Relaxed structures: F-43m BP(110) on F-43m SiC(100)

4 cells of BP(110) on 6 of SiC(100), with [1-10] along [01-1]; the film is strained by +1.9% and −3.9% in the plane and +0.0% along its normal. The learned potential PET-MAD placed the film on the substrate, for up to three pairs of terminations. DFT then relaxed up to 6 Å on each side of the interface, with the rest of the substrate held and the rest of the film rigid, and the same atoms of each slab alone.

The interface (56 B, 54 C, 56 P and 54 Si atoms), relaxed in r2SCAN+rVV10:
220
Lattice="0 6.1523 0 -9.2285 -3.0762 0 0 0 56" pbc="T T F"
C -4.616 0.035 7.204
C -7.692 3.111 7.204
C -1.54 3.111 7.204
Si -5.89 0.003 8.363
Si -3.343 0.005 8.362
Si -8.966 3.08 8.363
Si -6.419 3.081 8.362
Si -2.813 3.08 8.363
Si -0.267 3.081 8.362
C -6.149 -1.536 9.412
C -9.226 1.54 9.412
C -6.156 1.541 9.412
C -3.073 1.54 9.412
C -0.004 1.541 9.412
C -3.08 4.617 9.412
Si -7.69 -1.525 10.511
Si -7.69 1.529 10.513
Si -1.537 1.529 10.513
Si -4.614 1.551 10.511
Si -4.614 4.606 10.513
Si -1.538 4.627 10.511
C -7.691 0.002 11.59
C -4.616 0.001 11.585
C -1.538 0.002 11.59
C -7.692 3.078 11.585
C -4.614 3.078 11.59
C -1.54 3.078 11.585
Si -6.152 0 12.682
Si -3.078 0 12.681
Si 0 0 12.682
Si -6.154 3.076 12.681
Si -3.076 3.077 12.682
Si -0.002 3.076 12.681
C -6.152 -1.538 13.761
C -6.152 1.538 13.761
C -3.076 1.538 13.761
C 0 1.538 13.761
C -3.076 4.614 13.761
C 0 4.614 13.761
Si -7.69 -1.538 14.848
Si -4.614 -1.538 14.848
Si -7.69 1.538 14.848
Si -4.614 1.538 14.848
Si -1.538 1.538 14.848
Si -1.538 4.614 14.848
C -7.69 0 15.936
C -4.614 0 15.936
C -1.538 0 15.936
C -7.69 3.076 15.936
C -4.614 3.076 15.936
C -1.538 3.076 15.936
Si -6.152 0 17.024
Si -3.076 0 17.024
Si 0 0 17.024
Si -6.152 3.076 17.024
Si -3.076 3.076 17.024
Si 0 3.076 17.024
C -6.152 -1.538 18.111
C -6.152 1.538 18.111
C -3.076 1.538 18.111
C 0 1.538 18.111
C -3.076 4.614 18.111
C 0 4.614 18.111
Si -7.69 -1.538 19.199
Si -4.614 -1.538 19.199
Si -7.69 1.538 19.199
Si -4.614 1.538 19.199
Si -1.538 1.538 19.199
Si -1.538 4.614 19.199
C -7.69 0 20.286
C -4.614 0 20.286
C -1.538 0 20.286
C -7.69 3.076 20.286
C -4.614 3.076 20.286
C -1.538 3.076 20.286
Si -6.127 -0.004 21.36
Si -3.077 0.001 21.397
Si -6.142 3.075 21.372
Si -3.078 3.081 21.392
Si -0.029 3.073 21.357
Si -0.012 6.148 21.373
C -6.117 1.522 22.436
C -0.041 1.549 22.437
C -0.045 4.593 22.45
C -6.118 -1.532 22.452
C -3.086 1.547 22.507
C -3.076 4.615 22.497
Si -7.702 -1.492 23.441
Si -7.687 1.471 23.431
Si -4.598 -1.507 23.611
Si -1.548 1.537 23.596
Si -4.627 1.56 23.612
Si -1.559 4.582 23.618
C -7.73 3.049 24.316
C -7.674 -0.006 24.602
C -4.655 0.026 24.693
C -1.467 3.034 24.711
C -1.616 -0.021 24.751
C -4.605 3.132 24.76
Si -9.145 -2.992 25.447
Si -6.383 3.121 25.534
Si -6.212 0.194 25.765
Si -9.082 -0.154 25.86
Si -2.91 3.07 25.896
Si -3.279 0.022 25.975
C -8.625 -1.837 26.622
C -6.521 1.775 26.605
C -3.063 4.57 26.924
P -5.676 -0.735 27.828
B -0.214 3.77 27.754
B -4.39 0.726 27.934
B -0.255 0.817 27.874
P -5.507 2.256 27.941
B -4.366 4.009 27.889
P -1.465 5.197 27.924
P -1.452 2.295 27.966
B -6.996 -0.787 29.348
P -8.131 0.767 29.305
P -8.175 -2.354 29.409
B -6.901 2.31 29.423
P -3.449 0.709 29.578
B -2.411 2.312 29.607
P -3.54 3.849 29.643
B -2.324 5.328 29.642
P -5.879 -0.79 31.047
B -9.217 0.746 31.03
B -4.689 0.734 31.092
B -0.006 0.748 31.086
P -5.857 2.278 31.097
P -1.173 2.293 31.099
B -4.72 3.829 31.142
P -1.149 5.352 31.135
P -8.125 -2.329 32.693
B -6.971 -0.789 32.683
P -8.128 0.741 32.674
P -3.519 0.74 32.686
B -6.97 2.277 32.699
B -2.344 2.287 32.689
P -3.525 3.826 32.704
B -2.338 5.356 32.702
P -5.825 -0.793 34.291
B -4.655 0.744 34.291
B -0.041 0.744 34.291
P -5.825 2.283 34.291
P -1.211 2.283 34.291
B -4.655 3.821 34.291
B -0.041 3.821 34.291
P -1.211 5.359 34.291
P -8.132 -2.332 35.891
B -6.962 -0.794 35.892
P -8.132 0.745 35.891
P -3.518 0.745 35.891
B -6.962 2.282 35.892
B -2.348 2.283 35.892
P -3.518 3.821 35.891
B -2.348 5.359 35.892
P -5.825 -0.793 37.491
B -4.655 0.744 37.492
B -0.041 0.744 37.492
P -5.825 2.283 37.491
P -1.211 2.283 37.491
B -4.655 3.821 37.492
B -0.041 3.821 37.492
P -1.211 5.359 37.491
P -8.132 -2.332 39.091
B -6.962 -0.794 39.092
P -8.132 0.745 39.091
P -3.518 0.745 39.091
B -6.962 2.282 39.092
B -2.348 2.283 39.092
P -3.518 3.821 39.091
B -2.348 5.359 39.092
P -5.825 -0.793 40.691
B -4.655 0.744 40.691
B -0.041 0.744 40.691
P -5.825 2.283 40.691
P -1.211 2.283 40.691
B -4.655 3.821 40.691
B -0.041 3.821 40.691
P -1.211 5.359 40.691
P -8.132 -2.332 42.291
B -6.962 -0.794 42.291
P -8.132 0.745 42.291
P -3.518 0.745 42.291
B -6.962 2.282 42.291
B -2.348 2.283 42.291
P -3.518 3.821 42.291
B -2.348 5.359 42.291
P -5.825 -0.793 43.891
B -4.655 0.744 43.891
B -0.041 0.744 43.891
P -5.825 2.283 43.891
P -1.211 2.283 43.891
B -4.655 3.821 43.891
B -0.041 3.821 43.891
P -1.211 5.359 43.891
P -8.134 -2.332 45.491
B -6.964 -0.794 45.48
P -8.134 0.745 45.491
P -3.52 0.745 45.491
B -6.964 2.282 45.48
B -2.35 2.282 45.48
P -3.52 3.821 45.491
B -2.35 5.359 45.48
P -5.793 -0.794 47.088
B -4.652 0.743 47.105
B -0.038 0.743 47.105
P -5.793 2.282 47.088
P -1.179 2.282 47.088
B -4.652 3.82 47.105
B -0.038 3.82 47.105
P -1.179 5.358 47.088
B -7.205 -0.795 48.341
B -2.591 -0.795 48.341
B -7.205 2.281 48.341
B -2.591 2.281 48.341
P -8.177 -2.333 48.823
P -8.177 0.743 48.823
P -3.562 0.743 48.823
P -3.562 3.82 48.823

The strained slab of F-43m BP(110) alone (56 B and 56 P atoms), relaxed in r2SCAN+rVV10:
112
Lattice="0 6.1523 0 -9.2285 -3.0762 0 0 0 34.56" pbc="T T F"
P -5.923 -0.807 6.747
P -5.924 2.269 6.746
P -1.309 2.269 6.746
P -1.31 5.345 6.746
B -4.95 0.731 7.232
B -0.336 0.731 7.231
B -4.951 3.807 7.232
B -0.336 3.807 7.231
P -8.143 -2.345 8.475
B -7.005 -0.807 8.472
P -8.143 0.731 8.475
P -3.528 0.731 8.475
B -7.005 2.269 8.472
B -2.39 2.269 8.472
P -3.529 3.807 8.475
B -2.391 5.345 8.472
P -5.865 -0.806 10.072
B -4.7 0.732 10.089
B -0.086 0.732 10.089
P -5.865 2.27 10.072
P -1.251 2.269 10.072
B -4.7 3.808 10.089
B -0.086 3.808 10.089
P -1.251 5.346 10.072
P -8.169 -2.344 11.68
B -7 -0.806 11.678
P -8.169 0.732 11.68
P -3.555 0.732 11.68
B -7.001 2.27 11.678
B -2.387 2.27 11.679
P -3.554 3.808 11.68
B -2.386 5.346 11.678
P -5.865 -0.806 13.279
B -4.695 0.732 13.279
B -0.081 0.732 13.279
P -5.865 2.27 13.279
P -1.25 2.27 13.279
B -4.695 3.808 13.279
B -0.081 3.808 13.279
P -1.25 5.346 13.279
P -8.172 -2.344 14.879
B -7.002 -0.806 14.879
P -8.172 0.732 14.879
P -3.558 0.732 14.879
B -7.002 2.27 14.879
B -2.388 2.27 14.879
P -3.558 3.808 14.879
B -2.388 5.346 14.879
P -5.865 -0.806 16.479
B -4.695 0.732 16.479
B -0.081 0.732 16.479
P -5.865 2.27 16.479
P -1.25 2.27 16.479
B -4.695 3.808 16.479
B -0.081 3.808 16.479
P -1.25 5.346 16.479
P -8.172 -2.344 18.079
B -7.002 -0.806 18.079
P -8.172 0.732 18.079
P -3.558 0.732 18.079
B -7.002 2.27 18.079
B -2.388 2.27 18.079
P -3.558 3.808 18.079
B -2.388 5.346 18.079
P -5.865 -0.806 19.679
B -4.695 0.732 19.679
B -0.081 0.732 19.679
P -5.865 2.27 19.679
P -1.25 2.27 19.679
B -4.695 3.808 19.679
B -0.081 3.808 19.679
P -1.25 5.346 19.679
P -8.172 -2.344 21.279
B -7.002 -0.806 21.279
P -8.172 0.732 21.279
P -3.558 0.732 21.279
B -7.002 2.27 21.279
B -2.388 2.27 21.279
P -3.558 3.808 21.279
B -2.388 5.346 21.279
P -5.865 -0.806 22.879
B -4.695 0.732 22.879
B -0.081 0.732 22.879
P -5.865 2.27 22.879
P -1.25 2.27 22.879
B -4.695 3.808 22.879
B -0.081 3.808 22.879
P -1.25 5.346 22.879
P -8.174 -2.344 24.478
B -7.004 -0.807 24.467
P -8.174 0.732 24.478
P -3.559 0.732 24.478
B -7.004 2.27 24.467
B -2.39 2.27 24.467
P -3.559 3.808 24.478
B -2.39 5.346 24.467
P -5.833 -0.807 26.076
B -4.692 0.731 26.093
B -0.078 0.731 26.093
P -5.833 2.269 26.076
P -1.219 2.269 26.076
B -4.692 3.807 26.093
B -0.078 3.807 26.093
P -1.219 5.345 26.076
B -7.245 -0.807 27.328
B -2.631 -0.807 27.328
B -7.245 2.269 27.328
B -2.631 2.269 27.328
P -8.216 -2.345 27.81
P -8.216 0.731 27.81
P -3.602 0.731 27.81
P -3.602 3.807 27.81

The interface (56 B, 54 C, 56 P and 54 Si atoms), relaxed in r2SCAN+rVV10:
220
Lattice="0 6.1523 0 -9.2285 -3.0762 0 0 0 56" pbc="T T F"
Si -7.7 -1.528 6.895
Si -4.624 1.548 6.895
Si -1.548 4.625 6.895
C -7.69 -2.406 8.535
C -7.691 -0.663 8.538
C -4.614 0.67 8.535
C -4.614 2.413 8.538
C -1.538 3.746 8.535
C -1.538 5.489 8.538
Si -6.152 0.004 9.475
Si -3.078 0.002 9.475
Si 0 0.004 9.475
Si -6.154 3.078 9.475
Si -3.076 3.081 9.475
Si -0.002 3.078 9.475
C -6.071 -1.535 10.579
C -9.147 1.541 10.579
C -6.234 1.541 10.581
C -2.994 1.541 10.579
C -0.082 1.541 10.581
C -3.158 4.617 10.581
Si -7.691 -1.536 11.642
Si -4.615 1.541 11.642
Si -1.539 4.617 11.642
Si -4.615 -1.536 11.712
Si -7.691 1.54 11.712
Si -1.538 1.54 11.712
C -7.691 -0.013 12.762
C -4.615 0.017 12.761
C -1.538 -0.013 12.762
C -7.691 3.093 12.761
C -4.615 3.063 12.762
C -1.538 3.093 12.761
Si -6.152 0 13.847
Si -3.076 0 13.847
Si 0 0 13.847
Si -6.152 3.076 13.847
Si -3.076 3.076 13.847
Si 0 3.076 13.847
C -6.152 -1.538 14.935
C -6.152 1.538 14.935
C -3.076 1.538 14.935
C 0 1.538 14.935
C -3.076 4.614 14.935
C 0 4.614 14.935
Si -7.69 -1.538 16.023
Si -4.614 -1.538 16.023
Si -7.69 1.538 16.023
Si -4.614 1.538 16.023
Si -1.538 1.538 16.023
Si -1.538 4.614 16.023
C -7.69 0 17.11
C -4.614 0 17.11
C -1.538 0 17.11
C -7.69 3.076 17.11
C -4.614 3.076 17.11
C -1.538 3.076 17.11
Si -6.152 0 18.198
Si -3.076 0 18.198
Si 0 0 18.198
Si -6.152 3.076 18.198
Si -3.076 3.076 18.198
Si 0 3.076 18.198
C -6.152 -1.538 19.285
C -6.152 1.538 19.285
C -3.076 1.538 19.285
C 0 1.538 19.285
C -3.076 4.614 19.285
C 0 4.614 19.285
Si -7.69 -1.538 20.373
Si -4.614 -1.538 20.373
Si -7.69 1.538 20.373
Si -4.614 1.538 20.373
Si -1.538 1.538 20.373
Si -1.538 4.614 20.373
C -4.66 0 21.443
C -1.498 0 21.437
C -7.689 0 21.479
C -7.701 3.076 21.479
C -4.655 3.076 21.461
C -1.497 3.076 21.457
Si -3.075 -0.001 22.416
Si -3.073 3.075 22.458
Si -9.19 -0.001 22.608
Si -6.186 -0.002 22.604
Si -9.212 3.075 22.605
Si -6.202 3.076 22.603
C -3.073 1.508 23.442
C -3.072 4.642 23.442
C -9.194 -1.532 23.743
C -6.207 -1.55 23.733
C -9.194 1.529 23.742
C -6.208 1.548 23.731
Si -4.534 -1.486 24.583
Si -4.535 1.482 24.583
Si -1.639 1.478 24.616
Si -1.639 4.671 24.616
Si -7.691 -1.531 25.013
Si -7.691 1.529 25.013
C -4.016 3.074 25.547
C -4.589 -0.002 25.624
C -2.275 3.074 25.617
C -1.519 -0.002 25.684
C -8.099 -0.001 26.16
C -7.325 3.075 26.232
Si -3.06 -0.001 26.5
Si -0.798 3.073 26.727
Si -5.45 3.075 26.758
B -8.198 3.073 27.7
B -8.035 -0.003 27.992
P -0.053 1.564 28.182
P -0.053 4.582 28.183
B -3.566 0 28.348
P -4.687 1.586 28.342
P -4.687 4.565 28.341
B -3.637 3.076 28.762
P -6.957 0 29.691
P -7.037 3.076 29.713
B -1.127 1.495 29.831
B -1.128 4.655 29.831
B -5.857 -1.56 29.882
P -2.354 -0.001 29.852
B -5.858 1.56 29.883
P -2.204 3.075 29.905
P -4.671 -1.538 31.443
B -8.103 0 31.351
B -3.491 0 31.441
P -4.67 1.539 31.442
P -0.023 1.525 31.428
B -8.095 3.076 31.397
P -0.023 4.627 31.427
B -3.494 3.077 31.457
B -5.795 -1.536 33.035
P -6.967 0.001 32.992
P -2.349 0 33.031
B -5.794 1.536 33.034
B -1.173 1.536 33.023
P -6.956 3.076 33.009
P -2.338 3.076 33.037
B -1.174 4.616 33.023
P -4.654 -1.538 34.623
B -8.098 0 34.624
B -3.484 0 34.624
P -4.654 1.538 34.623
P -0.04 1.538 34.623
B -8.098 3.076 34.624
B -3.484 3.076 34.624
P -0.04 4.614 34.623
B -5.791 -1.538 36.224
P -6.961 0 36.224
P -2.347 0 36.224
B -5.791 1.538 36.224
B -1.177 1.538 36.224
P -6.961 3.076 36.224
P -2.347 3.076 36.224
B -1.177 4.614 36.224
P -4.654 -1.538 37.823
B -8.098 0 37.824
B -3.484 0 37.824
P -4.654 1.538 37.823
P -0.04 1.538 37.823
B -8.098 3.076 37.824
B -3.484 3.076 37.824
P -0.04 4.614 37.823
B -5.791 -1.538 39.424
P -6.961 0 39.423
P -2.347 0 39.423
B -5.791 1.538 39.424
B -1.177 1.538 39.424
P -6.961 3.076 39.423
P -2.347 3.076 39.423
B -1.177 4.614 39.424
P -4.654 -1.538 41.023
B -8.098 0 41.024
B -3.484 0 41.024
P -4.654 1.538 41.023
P -0.04 1.538 41.023
B -8.098 3.076 41.024
B -3.484 3.076 41.024
P -0.04 4.614 41.023
B -5.791 -1.538 42.624
P -6.961 0 42.623
P -2.347 0 42.623
B -5.791 1.538 42.624
B -1.177 1.538 42.624
P -6.961 3.076 42.623
P -2.347 3.076 42.623
B -1.177 4.614 42.624
P -4.654 -1.538 44.224
B -8.098 0 44.224
B -3.484 0 44.224
P -4.654 1.538 44.224
P -0.04 1.538 44.224
B -8.098 3.076 44.224
B -3.484 3.076 44.224
P -0.04 4.614 44.224
B -5.793 -1.538 45.812
P -6.963 0 45.823
P -2.349 0 45.823
B -5.793 1.538 45.812
B -1.179 1.538 45.812
P -6.963 3.076 45.823
P -2.349 3.076 45.823
B -1.179 4.614 45.812
P -4.622 -1.539 47.42
B -8.096 -0.001 47.438
B -3.482 -0.001 47.438
P -4.622 1.537 47.42
P -0.008 1.537 47.42
B -8.096 3.075 47.438
B -3.482 3.075 47.438
P -0.008 4.613 47.42
B -6.034 -1.539 48.673
B -6.034 1.537 48.673
B -1.42 1.537 48.673
B -1.42 4.613 48.673
P -7.006 -0.001 49.155
P -2.392 -0.001 49.155
P -7.006 3.075 49.155
P -2.392 3.075 49.155
